Relaxed structures: P63/mmc V2AlC(0001) on I-42m Zr3GeO8(101)

8 cells of V2AlC(0001) on 2 of Zr3GeO8(101), with [1-100] along [010]; the film is strained by +0.6% and +0.4% in the plane and −0.3% along its normal. The learned potential PET-MAD placed the film on the substrate, for up to three pairs of terminations. DFT then relaxed up to 6 Å on each side of the interface, with the rest of the substrate held and the rest of the film rigid, and the same atoms of each slab alone.

The interface (16 Al, 16 C, 8 Ge, 64 O, 32 V and 24 Zr atoms), relaxed in r2SCAN+rVV10:
160
Lattice="5.0088 0 0 0 11.5923 0 0 0 44.8" pbc="T T F"
O 1.061 2.664 7.198
O 3.565 8.46 7.198
Ge 2.06 3.693 8.135
Ge 4.564 9.489 8.135
O 1.581 5.371 8.32
O 4.086 11.168 8.32
O 1.59 0.328 8.404
O 4.095 6.124 8.404
Zr 0.092 1.469 8.738
Zr 2.596 7.265 8.738
O 3.669 3.428 8.758
O 1.165 9.224 8.758
O 1.115 3.191 9.707
O 3.619 8.987 9.707
Zr 4.99 5.171 9.867
Zr 2.485 10.967 9.867
O 3.522 1.213 10.164
O 1.017 7.009 10.164
O 1.047 0.801 10.84
O 3.552 6.597 10.84
Zr 2.562 2.693 11.137
Zr 0.058 8.489 11.137
O 4.063 4.005 11.482
O 1.558 9.801 11.482
O 1.45 4.852 11.681
O 3.954 10.649 11.681
Ge 4.995 0.372 12.2
Ge 2.491 6.168 12.2
O 3.94 1.693 12.765
O 1.435 7.489 12.765
O 1.519 2.541 12.857
O 4.023 8.337 12.857
Zr 0 3.825 13.335
Zr 2.504 9.621 13.335
O 1.069 0.003 13.575
O 3.573 5.799 13.575
O 0.986 5.339 14.293
O 3.49 11.135 14.293
Zr 2.504 1.468 14.464
Zr 0 7.264 14.464
O 3.49 3.392 14.635
O 0.986 9.188 14.635
O 1.069 2.933 15.354
O 3.573 8.729 15.354
Zr 2.504 4.907 15.593
Zr 0 10.703 15.593
O 1.519 0.395 16.071
O 4.023 6.191 16.071
O 3.94 1.243 16.163
O 1.435 7.039 16.163
Ge 0 2.55 16.723
Ge 2.504 8.346 16.723
O 3.94 3.857 17.282
O 1.435 9.653 17.282
O 1.519 4.705 17.375
O 4.023 10.501 17.375
Zr 2.504 0.193 17.852
Zr 0 5.989 17.852
O 1.069 2.167 18.092
O 3.573 7.963 18.092
O 3.49 1.707 18.811
O 0.986 7.503 18.811
Zr 2.504 3.632 18.981
Zr 0 9.428 18.981
O 3.49 5.556 19.152
O 0.986 11.353 19.152
O 1.087 5.119 19.897
O 3.61 10.946 19.952
Zr 2.496 7.04 20.143
Zr 4.971 1.239 20.183
O 1.482 2.548 20.537
O 3.992 8.373 20.544
O 3.922 3.383 20.666
O 1.438 9.22 20.663
Ge 4.987 4.697 21.215
Ge 2.483 10.53 21.259
O 3.948 6.011 21.737
O 1.439 0.257 21.777
O 1.605 6.958 22.038
O 4.107 1.202 22.177
Zr 2.445 2.372 22.306
Zr 0.011 8.183 22.266
O 1.048 4.234 22.545
O 3.55 10.09 22.614
O 0.924 9.71 23.347
O 3.393 3.84 23.407
Zr 2.588 5.834 23.676
O 3.904 7.563 23.749
Zr 0.074 11.565 23.767
O 1.315 1.75 23.861
Zr 2.57 9.078 24.349
Zr 0.084 3.361 24.403
O 1.631 7.341 24.816
O 1.294 4.877 25.038
O 4.149 1.502 25.355
O 4.057 10.295 25.356
V 2.316 4.389 26.644
V 4.869 5.708 26.613
V 4.846 0.04 26.715
V 2.452 1.489 26.696
V 2.377 7.266 26.67
V 4.861 8.798 26.68
V 2.46 10.209 26.763
V 4.792 2.787 26.894
C 3.201 5.806 27.747
C 0.695 7.244 27.682
C 0.671 4.34 27.797
C 3.217 8.701 27.802
C 0.723 10.155 27.791
C 3.222 0.06 27.862
C 0.745 1.431 27.87
C 3.136 2.92 27.858
V 1.533 0 28.911
V 1.526 2.919 28.938
V 4.016 4.39 28.913
V 1.53 5.807 28.883
V 4.066 7.237 28.854
V 1.534 8.681 28.879
V 4.06 10.155 28.938
V 4.038 1.46 28.987
Al 4.874 0.011 31.072
Al 2.37 1.46 31.072
Al 4.874 2.909 31.072
Al 2.37 4.358 31.072
Al 4.874 5.807 31.072
Al 2.37 7.256 31.072
Al 4.874 8.705 31.072
Al 2.37 10.154 31.072
V 1.536 0.011 33.215
V 4.04 1.46 33.215
V 1.536 2.909 33.215
V 4.04 4.359 33.215
V 1.536 5.808 33.215
V 4.04 7.257 33.215
V 1.536 8.706 33.215
V 4.04 10.155 33.215
C 3.206 0.012 34.34
C 0.701 1.461 34.34
C 3.206 2.91 34.34
C 0.701 4.359 34.34
C 3.206 5.808 34.34
C 0.701 7.257 34.34
C 3.206 8.706 34.34
C 0.701 10.155 34.34
V 4.874 0.011 35.458
V 2.369 1.46 35.458
V 4.874 2.909 35.458
V 2.369 4.358 35.458
V 4.874 5.807 35.458
V 2.369 7.256 35.458
V 4.874 8.705 35.458
V 2.369 10.154 35.458
Al 1.528 0.016 37.66
Al 4.033 1.465 37.66
Al 1.528 2.914 37.66
Al 4.033 4.363 37.66
Al 1.528 5.812 37.66
Al 4.033 7.261 37.66
Al 1.528 8.71 37.66
Al 4.033 10.159 37.66

The strained slab of P63/mmc V2AlC(0001) alone (16 Al, 16 C and 32 V atoms), relaxed in r2SCAN+rVV10:
64
Lattice="5.0088 0 0 0 11.5923 0 0 0 24" pbc="T T F"
V 4.823 0.046 6.525
V 2.319 1.495 6.525
V 4.823 2.944 6.525
V 2.319 4.393 6.525
V 4.823 5.842 6.525
V 2.319 7.291 6.525
V 4.823 8.74 6.525
V 2.319 10.189 6.525
C 3.153 0.046 7.559
C 0.648 1.495 7.559
C 3.153 2.944 7.559
C 0.648 4.393 7.559
C 3.153 5.842 7.559
C 0.648 7.291 7.559
C 3.153 8.74 7.559
C 0.648 10.189 7.559
V 1.481 0.046 8.705
V 3.985 1.495 8.705
V 1.481 2.944 8.705
V 3.985 4.393 8.705
V 1.481 5.842 8.705
V 3.985 7.291 8.705
V 1.481 8.74 8.705
V 3.985 10.189 8.705
Al 4.821 0.045 10.871
Al 2.317 1.494 10.871
Al 4.821 2.943 10.871
Al 2.317 4.392 10.871
Al 4.821 5.841 10.871
Al 2.317 7.29 10.871
Al 4.821 8.739 10.871
Al 2.317 10.188 10.871
V 1.483 0.046 13.014
V 3.987 1.495 13.014
V 1.483 2.944 13.014
V 3.987 4.393 13.014
V 1.483 5.842 13.014
V 3.987 7.291 13.014
V 1.483 8.74 13.014
V 3.987 10.189 13.014
C 3.153 0.046 14.14
C 0.648 1.496 14.14
C 3.153 2.945 14.14
C 0.648 4.394 14.14
C 3.153 5.843 14.14
C 0.648 7.292 14.14
C 3.153 8.741 14.14
C 0.648 10.19 14.14
V 4.821 0.045 15.257
V 2.317 1.494 15.257
V 4.821 2.943 15.257
V 2.317 4.393 15.257
V 4.821 5.841 15.257
V 2.317 7.291 15.257
V 4.821 8.74 15.257
V 2.317 10.189 15.257
Al 1.475 0.05 17.459
Al 3.98 1.499 17.459
Al 1.475 2.948 17.459
Al 3.98 4.397 17.459
Al 1.475 5.846 17.459
Al 3.98 7.295 17.459
Al 1.475 8.744 17.459
Al 3.98 10.193 17.459

The interface (16 Al, 16 C, 8 Ge, 64 O, 32 V and 24 Zr atoms), relaxed in r2SCAN+rVV10:
160
Lattice="5.0088 0 0 0 11.5923 0 0 0 44.8" pbc="T T F"
O 1.464 1.524 7.296
O 3.969 7.32 7.296
O 0.948 4.842 7.629
O 3.452 10.638 7.629
Zr 0.29 3.009 7.959
Zr 2.795 8.805 7.959
O 3.689 4.409 8.632
O 1.185 10.205 8.632
Zr 2.461 0.457 8.662
Zr 4.965 6.253 8.662
O 4.074 1.756 9.126
O 1.57 7.552 9.126
O 1.435 2.845 9.587
O 3.939 8.641 9.587
Ge 2.606 4.138 9.986
Ge 0.102 9.935 9.986
O 1.478 5.363 10.543
O 3.982 11.159 10.543
O 1.526 0.383 10.553
O 4.031 6.179 10.553
Zr 4.998 1.646 11.065
Zr 2.494 7.442 11.065
O 3.621 3.606 11.316
O 1.116 9.402 11.316
O 0.963 3.163 12.093
O 3.467 8.959 12.093
Zr 0.015 5.104 12.22
Zr 2.519 10.9 12.22
O 3.488 1.228 12.372
O 0.983 7.024 12.372
O 1.069 0.769 13.097
O 3.573 6.565 13.097
Zr 2.504 2.743 13.336
Zr 0 8.539 13.336
O 4.023 4.027 13.814
O 1.519 9.823 13.814
O 1.435 4.875 13.907
O 3.94 10.671 13.907
Ge 0 0.386 14.466
Ge 2.504 6.182 14.466
O 3.94 1.693 15.025
O 1.435 7.489 15.025
O 1.519 2.541 15.117
O 4.023 8.337 15.117
Zr 0 3.825 15.595
Zr 2.504 9.621 15.595
O 1.069 0.003 15.835
O 3.573 5.799 15.835
O 0.986 5.339 16.554
O 3.49 11.135 16.554
Zr 2.504 1.468 16.724
Zr 0 7.264 16.724
O 3.49 3.392 16.895
O 0.986 9.188 16.895
O 1.069 2.933 17.614
O 3.573 8.729 17.614
Zr 2.504 4.907 17.854
Zr 0 10.703 17.854
O 1.519 0.395 18.331
O 4.023 6.191 18.331
O 3.94 1.243 18.424
O 1.435 7.039 18.424
Ge 0 2.55 18.983
Ge 2.504 8.346 18.983
O 3.964 3.846 19.561
O 1.536 4.742 19.645
O 1.449 9.659 19.554
O 4.054 10.557 19.735
Zr 2.467 0.231 20.105
Zr 5 6.034 20.131
O 1.21 2.144 20.199
O 3.636 7.955 20.29
O 1.017 7.527 21.122
O 3.567 1.621 21.163
Zr 2.531 3.617 21.187
Zr 0.011 9.425 21.295
O 3.551 5.547 21.483
O 1.104 11.32 21.542
O 1.137 5.088 22.136
Zr 2.469 6.987 22.464
O 3.785 10.837 22.523
Zr 4.995 1.14 22.569
O 1.44 2.527 22.628
O 3.965 8.29 22.793
O 3.943 3.372 22.96
O 1.414 9.191 23.114
Ge 0.222 4.463 23.513
Ge 2.586 10.363 23.741
O 1.831 0.288 24.304
Zr 2.613 2.249 24.322
O 4.408 5.741 24.393
Zr 0.193 7.727 24.36
O 2.004 6.857 24.467
O 4.482 1.384 24.561
O 1.472 3.992 24.66
O 3.384 9.729 25.231
V 4.377 5.415 26.471
V 1.824 0.884 26.639
V 4.333 2.302 26.571
V 1.853 3.793 26.556
V 1.853 6.801 26.572
V 4.337 11.075 26.597
V 4.362 8.299 26.68
V 1.88 9.646 26.7
C 0.145 3.851 27.542
C 2.705 5.303 27.552
C 0.194 0.946 27.71
C 2.687 2.375 27.685
C 0.193 6.76 27.678
C 2.666 8.185 27.727
C 2.703 11.099 27.731
C 0.191 9.684 27.753
V 3.537 3.874 28.745
V 1.026 5.268 28.74
V 3.523 0.959 28.815
V 1.01 2.436 28.782
V 3.526 6.724 28.773
V 1.006 8.182 28.837
V 1.009 11.107 28.833
V 3.518 9.651 28.856
Al 1.852 0.954 30.955
Al 4.357 2.403 30.955
Al 1.852 3.852 30.955
Al 4.357 5.301 30.955
Al 1.852 6.75 30.955
Al 4.357 8.199 30.955
Al 1.852 9.648 30.955
Al 4.357 11.097 30.955
V 3.523 0.955 33.098
V 1.018 2.404 33.098
V 3.523 3.853 33.098
V 1.018 5.302 33.098
V 3.523 6.751 33.098
V 1.018 8.2 33.098
V 3.523 9.649 33.098
V 1.018 11.098 33.098
C 0.184 0.955 34.224
C 2.688 2.404 34.224
C 0.184 3.853 34.224
C 2.688 5.302 34.224
C 0.184 6.751 34.224
C 2.688 8.2 34.224
C 0.184 9.649 34.224
C 2.688 11.098 34.224
V 1.852 0.954 35.341
V 4.356 2.403 35.341
V 1.852 3.852 35.341
V 4.356 5.301 35.341
V 1.852 6.75 35.341
V 4.356 8.199 35.341
V 1.852 9.648 35.341
V 4.356 11.097 35.341
Al 3.515 0.959 37.543
Al 1.011 2.408 37.543
Al 3.515 3.857 37.543
Al 1.011 5.306 37.543
Al 3.515 6.755 37.543
Al 1.011 8.204 37.543
Al 3.515 9.653 37.543
Al 1.011 11.102 37.543

The interface (16 Al, 16 C, 8 Ge, 64 O, 32 V and 24 Zr atoms), relaxed in r2SCAN+rVV10:
160
Lattice="5.0088 0 0 0 11.5923 0 0 0 44.8" pbc="T T F"
O 3.509 4.927 7.298
O 1.005 10.723 7.298
Zr 2.336 0.657 7.885
O 4.05 1.69 7.855
Zr 4.84 6.453 7.885
O 1.545 7.486 7.855
O 1.604 2.637 8.069
O 4.109 8.433 8.069
Ge 2.518 4.108 8.502
Ge 0.013 9.904 8.502
O 1.154 5.179 9.016
O 3.659 10.975 9.016
O 1.376 0.505 9.573
Zr 4.896 1.923 9.636
O 3.88 6.301 9.573
Zr 2.392 7.719 9.636
O 3.584 3.72 9.907
O 1.079 9.516 9.907
O 0.989 3.226 10.795
O 3.494 9.022 10.795
O 3.561 1.243 11.04
Zr 4.998 5.121 11.017
O 1.056 7.04 11.04
Zr 2.494 10.917 11.017
O 1.225 0.784 12.026
O 3.729 6.58 12.026
Zr 2.47 2.7 12.105
Zr 4.975 8.496 12.105
O 4.023 4.027 12.581
O 1.519 9.823 12.581
O 1.435 4.875 12.674
O 3.94 10.671 12.674
Ge 0 0.386 13.233
Ge 2.504 6.182 13.233
O 3.94 1.693 13.792
O 1.435 7.489 13.792
O 1.519 2.541 13.885
O 4.023 8.337 13.885
Zr 0 3.825 14.362
Zr 2.504 9.621 14.362
O 1.069 0.003 14.602
O 3.573 5.799 14.602
O 0.986 5.339 15.321
O 3.49 11.135 15.321
Zr 2.504 1.468 15.492
Zr 0 7.264 15.492
O 3.49 3.392 15.662
O 0.986 9.188 15.662
O 1.069 2.933 16.381
O 3.573 8.729 16.381
Zr 2.504 4.907 16.621
Zr 0 10.703 16.621
O 1.519 0.395 17.099
O 4.023 6.191 17.099
O 3.94 1.243 17.191
O 1.435 7.039 17.191
Ge 0 2.55 17.75
Ge 2.504 8.346 17.75
O 3.94 3.857 18.309
O 1.435 9.653 18.309
O 1.519 4.705 18.402
O 4.023 10.501 18.402
Zr 2.504 0.193 18.88
Zr 0 5.989 18.88
O 1.069 2.167 19.119
O 3.573 7.963 19.119
O 3.506 1.705 19.824
O 0.994 7.512 19.84
Zr 2.517 3.608 20.011
Zr 0.006 9.433 20.024
O 3.511 5.536 20.168
O 0.995 11.364 20.204
O 1.116 5.084 20.854
O 3.587 10.905 20.918
Zr 2.528 7.058 21.097
Zr 4.98 1.295 21.164
O 1.542 2.48 21.62
O 4.027 8.311 21.602
O 3.955 3.389 21.741
O 1.372 9.247 21.757
Ge 0.116 4.612 22.217
Ge 2.521 10.473 22.26
O 4.108 5.929 22.785
O 1.539 0.23 22.908
O 1.634 6.938 22.935
O 4.03 1.171 23.005
Zr 4.999 8.063 23.445
O 1.272 4.183 23.485
Zr 2.374 2.279 23.578
O 3.553 9.97 23.585
Zr 2.586 5.658 24.327
Zr 4.963 11.339 24.284
O 0.816 9.464 24.652
O 3.812 7.344 24.944
O 3.293 3.548 25.139
O 0.976 1.855 25.188
V 0.052 3.387 26.526
V 0.13 6.386 26.534
V 2.542 2.029 26.556
V 2.699 7.705 26.553
V 0.196 9.303 26.563
V 2.728 10.704 26.633
V 0.2 0.63 26.695
V 2.666 4.789 26.727
C 1.853 9.223 27.62
C 1.854 0.517 27.73
C 4.28 2.026 27.705
C 1.752 3.407 27.735
C 4.341 4.913 27.686
C 1.819 6.331 27.683
C 4.355 7.815 27.661
C 4.355 10.695 27.721
V 3.495 0.561 28.806
V 0.98 1.984 28.836
V 3.483 3.448 28.829
V 0.961 4.889 28.784
V 3.497 6.354 28.813
V 0.998 7.789 28.78
V 3.497 9.22 28.792
V 1.002 10.664 28.812
Al 0.152 0.542 30.963
Al 2.657 1.991 30.963
Al 0.152 3.44 30.963
Al 2.657 4.889 30.963
Al 0.152 6.338 30.963
Al 2.657 7.787 30.963
Al 0.152 9.236 30.963
Al 2.657 10.685 30.963
V 3.491 0.543 33.105
V 0.986 1.992 33.105
V 3.491 3.441 33.105
V 0.986 4.89 33.105
V 3.491 6.339 33.105
V 0.986 7.788 33.105
V 3.491 9.237 33.105
V 0.986 10.686 33.105
C 1.821 0.543 34.231
C 4.325 1.992 34.231
C 1.821 3.441 34.231
C 4.325 4.89 34.231
C 1.821 6.339 34.231
C 4.325 7.788 34.231
C 1.821 9.237 34.231
C 4.325 10.687 34.231
V 0.152 0.542 35.348
V 2.657 1.991 35.348
V 0.152 3.44 35.348
V 2.657 4.889 35.348
V 0.152 6.338 35.348
V 2.657 7.787 35.348
V 0.152 9.236 35.348
V 2.657 10.685 35.348
Al 3.498 0.547 37.55
Al 0.994 1.996 37.55
Al 3.498 3.445 37.55
Al 0.994 4.894 37.55
Al 3.498 6.343 37.55
Al 0.994 7.792 37.55
Al 3.498 9.241 37.55
Al 0.994 10.69 37.55
